Relaxed structures from a DFT study of these cases:
- pseudomorphic Mo on Zn(0001)
- Mo (Im-3m)

They can include metastable forms and reference structures, such as a clean host or a free molecule. Learned potentials proposed many of the starting structures, and made any amorphous part.

Whole layers (MoZn8), relaxed in r2SCAN+rVV10 with the first 2 atoms held:
9
Lattice="2.5944 0 0 1.2972 2.2468 0 0 0 39.1" pbc="T T F"
Zn 0 0 2
Zn 2.594 1.498 4.44
Zn 2.594 0.001 6.826
Zn 2.594 1.498 9.259
Zn 1.297 2.246 11.765
Zn 2.594 1.496 14.252
Zn 1.297 2.244 16.65
Zn 2.594 1.494 18.951
Mo 1.297 2.241 21.269

Whole layers (MoZn8), relaxed in r2SCAN+rVV10 with the first 2 atoms held:
9
Lattice="2.5944 0 0 1.2972 2.2468 0 0 0 39.1" pbc="T T F"
Zn 0 0 2
Zn 2.594 1.498 4.44
Zn 2.594 0.002 6.826
Zn 2.594 1.502 9.258
Zn 2.594 0.006 11.759
Zn 2.594 1.506 14.254
Zn 2.594 0.009 16.664
Zn 2.594 1.508 19.012
Mo 1.297 0.759 21.341

Whole layers (MoZn8), relaxed in PBEsol with the first 2 atoms held:
9
Lattice="2.5966 0 0 1.2983 2.2487 0 0 0 39.1332" pbc="T T F"
Zn 0 0 2.002
Zn 2.597 1.499 4.444
Zn 1.298 2.248 6.833
Zn 2.597 1.498 9.269
Zn 1.298 2.246 11.759
Zn 2.597 1.496 14.241
Zn 1.298 2.244 16.649
Zn 2.597 1.494 18.961
Mo 1.298 2.243 21.267

Whole layers (MoZn8), relaxed in rev-vdW-DF2 with the first 2 atoms held:
9
Lattice="2.6269 0 0 1.3135 2.275 0 0 0 39.5899" pbc="T T F"
Zn 0 0 2.025
Zn 2.627 1.517 4.496
Zn 0 0 6.949
Zn 2.627 1.517 9.453
Zn 2.627 0.001 12.02
Zn 2.627 1.518 14.593
Zn 2.627 0.002 17.088
Zn 2.627 1.518 19.466
Mo 2.627 0.002 21.79

Whole layers (MoZn8), relaxed in RPBE with the first 2 atoms held:
9
Lattice="2.6765 0 0 1.3383 2.3179 0 0 0 40.3375" pbc="T T F"
Zn 0 0 2.063
Zn 2.677 1.545 4.581
Zn 2.676 0 7.086
Zn 2.675 1.546 9.645
Zn 2.674 0.001 12.272
Zn 2.673 1.547 14.902
Zn 2.672 0.003 17.448
Zn 2.672 1.548 19.873
Mo 2.672 0.003 22.209

Whole layers (Mo2Zn8), relaxed in r2SCAN+rVV10 with the first 2 atoms held:
10
Lattice="2.5944 0 0 1.2972 2.2468 0 0 0 39.1" pbc="T T F"
Zn 0 0 2
Zn 2.594 1.498 4.44
Zn 1.297 2.244 6.83
Zn 2.594 1.493 9.262
Zn 1.297 2.238 11.763
Zn 2.594 1.486 14.259
Zn 1.297 2.232 16.683
Zn 2.594 1.481 19.013
Mo 1.297 2.228 21.382
Mo 1.297 0.728 23.838

Whole layers (Mo2Zn8), relaxed in r2SCAN+rVV10 with the first 2 atoms held:
10
Lattice="2.5944 0 0 1.2972 2.2468 0 0 0 39.1" pbc="T T F"
Zn 0 0 2
Zn 2.594 1.498 4.44
Zn 0 0 6.83
Zn 2.594 1.498 9.264
Zn 2.594 0.001 11.766
Zn 2.594 1.5 14.25
Zn 2.594 0.006 16.655
Zn 2.594 1.526 18.965
Mo 2.594 0.027 21.343
Mo 2.594 1.092 23.779

Whole layers (Mo2Zn8), relaxed in PBEsol with the first 2 atoms held:
10
Lattice="2.5966 0 0 1.2983 2.2487 0 0 0 39.1332" pbc="T T F"
Zn 0 0 2.002
Zn 2.597 1.499 4.444
Zn 2.597 0.003 6.837
Zn 2.597 1.504 9.271
Zn 2.597 0.008 11.758
Zn 2.597 1.513 14.234
Zn 2.597 0.023 16.648
Zn 2.597 1.551 18.97
Mo 2.597 0.051 21.342
Mo 2.597 1.133 23.754

Whole layers (Mo2Zn8), relaxed in rev-vdW-DF2 with the first 2 atoms held:
10
Lattice="2.6269 0 0 1.3135 2.275 0 0 0 39.5899" pbc="T T F"
Zn 0 0 2.025
Zn 2.627 1.517 4.496
Zn 3.938 2.274 6.957
Zn 2.623 1.515 9.463
Zn 3.933 2.272 12.023
Zn 2.618 1.518 14.582
Zn 2.611 0.005 17.077
Zn 2.608 1.546 19.457
Mo 2.547 0.022 21.849
Mo 2.167 1.026 24.258

Whole layers (Mo2Zn8), relaxed in RPBE with the first 2 atoms held:
10
Lattice="2.6765 0 0 1.3383 2.3179 0 0 0 40.3375" pbc="T T F"
Zn 0 0 2.063
Zn 2.677 1.545 4.581
Zn 2.676 0.003 7.093
Zn 2.676 1.553 9.651
Zn 2.678 0.011 12.267
Zn 2.678 1.565 14.88
Zn 2.683 0.028 17.42
Zn 2.686 1.601 19.841
Mo 0.071 0.052 22.246
Mo 3.159 1.04 24.64

Whole layers (Mo2Zn8), relaxed in r2SCAN+rVV10 with the first 2 atoms held:
10
Lattice="2.5944 0 0 1.2972 2.2468 0 0 0 39.1" pbc="T T F"
Zn 0 0 2
Zn 2.594 1.498 4.44
Zn 1.299 2.242 6.832
Zn 2.598 1.489 9.267
Zn 1.301 2.234 11.773
Zn 2.6 1.483 14.263
Zn 1.3 2.232 16.674
Zn 2.6 1.498 18.986
Mo 3.847 2.239 21.366
Mo 2.223 1.013 23.799

Whole layers (Mo3Zn8), relaxed in r2SCAN+rVV10 with the first 2 atoms held:
11
Lattice="2.5944 0 0 1.2972 2.2468 0 0 0 39.1" pbc="T T F"
Zn 0 0 2
Zn 2.594 1.498 4.44
Zn 2.594 0.002 6.827
Zn 2.594 1.502 9.257
Zn 2.594 0.006 11.76
Zn 2.594 1.505 14.267
Zn 2.594 0.011 16.69
Zn 2.594 1.507 19.014
Mo 2.594 0.017 21.4
Mo 2.594 1.234 23.891
Mo 1.297 1.646 26.37

Whole layers (Mo3Zn8), relaxed in r2SCAN+rVV10 with the first 2 atoms held:
11
Lattice="2.5944 0 0 1.2972 2.2468 0 0 0 39.1" pbc="T T F"
Zn 0 0 2
Zn 2.594 1.498 4.44
Zn 2.594 0.002 6.828
Zn 2.594 1.501 9.261
Zn 2.594 0.005 11.765
Zn 2.594 1.502 14.269
Zn 1.297 2.244 16.689
Zn 2.594 1.473 19.01
Mo 1.297 2.099 21.388
Mo 2.594 1.096 23.887
Mo 2.594 2.231 26.351

Whole layers (Mo3Zn8), relaxed in PBEsol with the first 2 atoms held:
11
Lattice="2.5966 0 0 1.2983 2.2487 0 0 0 39.1332" pbc="T T F"
Zn 0 0 2.002
Zn 2.597 1.499 4.444
Zn 1.298 2.247 6.831
Zn 2.597 1.496 9.258
Zn 1.298 2.244 11.743
Zn 2.597 1.49 14.233
Zn 1.298 2.241 16.659
Zn 2.597 1.486 18.992
Mo 1.298 2.241 21.369
Mo 2.597 1.244 23.837
Mo 1.298 1.673 26.289

Whole layers (Mo3Zn8), relaxed in rev-vdW-DF2 with the first 2 atoms held:
11
Lattice="2.6269 0 0 1.3135 2.275 0 0 0 39.5899" pbc="T T F"
Zn 0 0 2.025
Zn 2.627 1.517 4.496
Zn 0.001 0.001 6.952
Zn 2.628 1.518 9.451
Zn 0.003 0.003 12.007
Zn 2.628 1.52 14.581
Zn 0.007 0.011 17.089
Zn 2.628 1.525 19.487
Mo 2.62 0.019 21.885
Mo 2.351 1.232 24.354
Mo 3.453 1.655 26.803

Whole layers (Mo3Zn8), relaxed in RPBE with the first 2 atoms held:
11
Lattice="2.6765 0 0 1.3383 2.3179 0 0 0 40.3375" pbc="T T F"
Zn 0 0 2.063
Zn 2.677 1.545 4.581
Zn 0.003 0.001 7.087
Zn 2.683 1.547 9.637
Zn 0.01 0.003 12.25
Zn 2.687 1.548 14.877
Zn 0.017 0.011 17.428
Zn 2.685 1.554 19.864
Mo 2.675 0.019 22.277
Mo 2.385 1.214 24.742
Mo 3.496 1.576 27.182

Whole layers (Mo3Zn8), relaxed in r2SCAN+rVV10 with the first 2 atoms held:
11
Lattice="2.5944 0 0 1.2972 2.2468 0 0 0 39.1" pbc="T T F"
Zn 0 0 2
Zn 2.594 1.498 4.44
Zn 1.299 2.246 6.826
Zn 2.597 1.496 9.255
Zn 1.303 2.244 11.757
Zn 2.6 1.493 14.263
Zn 1.308 2.245 16.686
Zn 2.602 1.494 19.01
Mo 2.594 0.005 21.396
Mo 2.327 1.22 23.885
Mo 3.453 1.664 26.358

Whole layers (MoZn8), relaxed in r2SCAN+rVV10 with the first 2 atoms held:
9
Lattice="2.5944 0 0 1.2972 2.2468 0 0 0 39.1" pbc="T T F"
Zn 0 0 2
Zn 2.594 1.498 4.44
Zn 1.297 2.246 6.851
Zn 2.594 1.496 9.326
Zn 1.297 2.245 11.849
Zn 2.594 1.496 14.28
Zn 1.297 2.246 16.601
Mo 2.594 1.497 18.953
Zn 1.297 2.246 21.419

Whole layers (MoZn8), relaxed in r2SCAN+rVV10 with the first 2 atoms held:
9
Lattice="2.5944 0 0 1.2972 2.2468 0 0 0 39.1" pbc="T T F"
Zn 0 0 2
Zn 2.594 1.498 4.44
Zn 1.297 2.246 6.851
Zn 2.594 1.496 9.325
Zn 1.297 2.245 11.844
Zn 2.594 1.496 14.274
Zn 1.297 2.244 16.592
Mo 2.594 1.495 18.941
Zn 1.297 0.746 21.4

Whole layers (MoZn8), relaxed in PBEsol with the first 2 atoms held:
9
Lattice="2.5966 0 0 1.2983 2.2487 0 0 0 39.1332" pbc="T T F"
Zn 0 0 2.002
Zn 2.597 1.499 4.444
Zn 2.597 0.001 6.854
Zn 2.597 1.5 9.321
Zn 2.597 0.002 11.824
Zn 2.597 1.502 14.256
Zn 2.597 0.004 16.583
Mo 2.597 1.504 18.922
Zn 1.298 0.754 21.36

Whole layers (MoZn8), relaxed in rev-vdW-DF2 with the first 2 atoms held:
9
Lattice="2.6269 0 0 1.3135 2.275 0 0 0 39.5899" pbc="T T F"
Zn 0 0 2.025
Zn 2.627 1.517 4.496
Zn 2.627 0.001 6.976
Zn 2.627 1.52 9.518
Zn 2.627 0.004 12.103
Zn 2.627 1.522 14.607
Zn 2.627 0.006 16.987
Mo 2.627 1.522 19.34
Zn 1.313 0.764 21.802

Whole layers (MoZn8), relaxed in RPBE with the first 2 atoms held:
9
Lattice="2.6765 0 0 1.3383 2.3179 0 0 0 40.3375" pbc="T T F"
Zn 0 0 2.063
Zn 2.677 1.545 4.581
Zn 2.677 0.002 7.114
Zn 2.677 1.549 9.714
Zn 2.677 0.006 12.361
Zn 2.677 1.553 14.911
Zn 2.677 0.009 17.337
Mo 2.677 1.554 19.703
Zn 1.338 0.782 22.184
